Relaxed structures: ZnO/Cd0.125Zn0.875O on ZnO(0001)

Each layer is strained to the substrate's lattice, and an alloy is one quasirandom cell.

A superlattice of the two layers (Cd3O48Zn45), relaxed in r2SCAN:
96
Lattice="6.456 0 0 -3.228 5.5911 0 0 0 31.72" pbc="T T T"
O 3.228 1.838 0.622
O 0 1.81 0.656
O -1.631 4.631 0.671
O 1.63 4.631 0.671
Zn 1.623 0.904 1.298
Zn 4.832 0.904 1.298
Zn 0 3.687 1.258
Zn 3.228 3.685 1.313
O 0 3.691 3.241
O 1.618 0.9 3.266
O 4.838 0.9 3.266
O 3.228 3.69 3.277
Zn 0 1.832 3.896
Zn 3.228 1.828 3.912
Zn -1.607 4.623 3.897
Zn 1.607 4.623 3.897
O 0 1.838 5.867
O 3.228 1.837 5.88
O -1.612 4.633 5.868
O 1.612 4.633 5.868
Zn 1.611 0.904 6.508
Zn 4.845 0.904 6.508
Zn 0 3.701 6.509
Zn 3.228 3.705 6.507
O 1.611 0.925 8.478
O 4.845 0.925 8.478
O 0 3.722 8.478
O 3.228 3.725 8.478
Zn 0 1.861 9.12
Zn 3.228 1.859 9.107
Zn -1.612 4.654 9.12
Zn 1.613 4.654 9.12
O 0 1.882 11.091
O 3.228 1.878 11.072
O -1.612 4.672 11.091
O 1.612 4.672 11.091
Zn 1.62 0.951 11.721
Zn 4.837 0.951 11.721
Zn 0 3.743 11.744
Zn 3.228 3.736 11.722
O 1.627 0.962 13.689
O 4.83 0.962 13.689
O 0 3.75 13.722
O 3.228 3.731 13.689
Zn 0 1.869 14.327
Zn -1.629 4.689 14.323
Zn 1.629 4.689 14.323
Zn 3.228 1.883 14.376
O 0 1.773 16.285
O -1.722 4.75 16.276
O 1.722 4.75 16.276
O 3.228 1.883 16.364
Zn 1.608 0.96 17.01
Zn 4.848 0.959 17.01
Zn 3.228 3.752 16.997
Cd 0 3.764 17.093
O 1.609 0.937 18.999
O 4.847 0.937 18.999
O 3.228 3.74 18.981
O 0 3.73 19.259
Zn 3.228 1.878 19.643
Zn 0 1.827 19.728
Zn -1.653 4.683 19.713
Zn 1.654 4.683 19.713
O 3.228 1.889 21.614
O 0 1.862 21.706
O -1.643 4.675 21.677
O 1.643 4.675 21.677
Zn 1.64 0.947 22.308
Zn 4.816 0.947 22.308
Zn 0 3.757 22.267
Zn 3.228 3.719 22.351
O 0 3.87 24.241
O 1.735 0.908 24.255
O 4.721 0.908 24.255
O 3.228 3.721 24.329
Zn -1.624 4.685 24.941
Zn 1.624 4.685 24.941
Zn 3.228 1.878 25.036
Cd 0 1.882 25.063
O -1.728 4.75 26.912
O 1.728 4.75 26.912
O 3.228 1.871 27.035
O 0 1.782 27.219
Zn 1.642 0.924 27.748
Zn 4.813 0.924 27.747
Zn 3.228 3.747 27.66
Cd 0 3.836 27.814
O 1.628 0.888 29.728
O 4.828 0.888 29.728
O 3.228 3.705 29.662
O 0 3.698 29.971
Zn 0 1.788 30.401
Zn 3.228 1.849 30.366
Zn -1.656 4.636 30.429
Zn 1.655 4.636 30.429
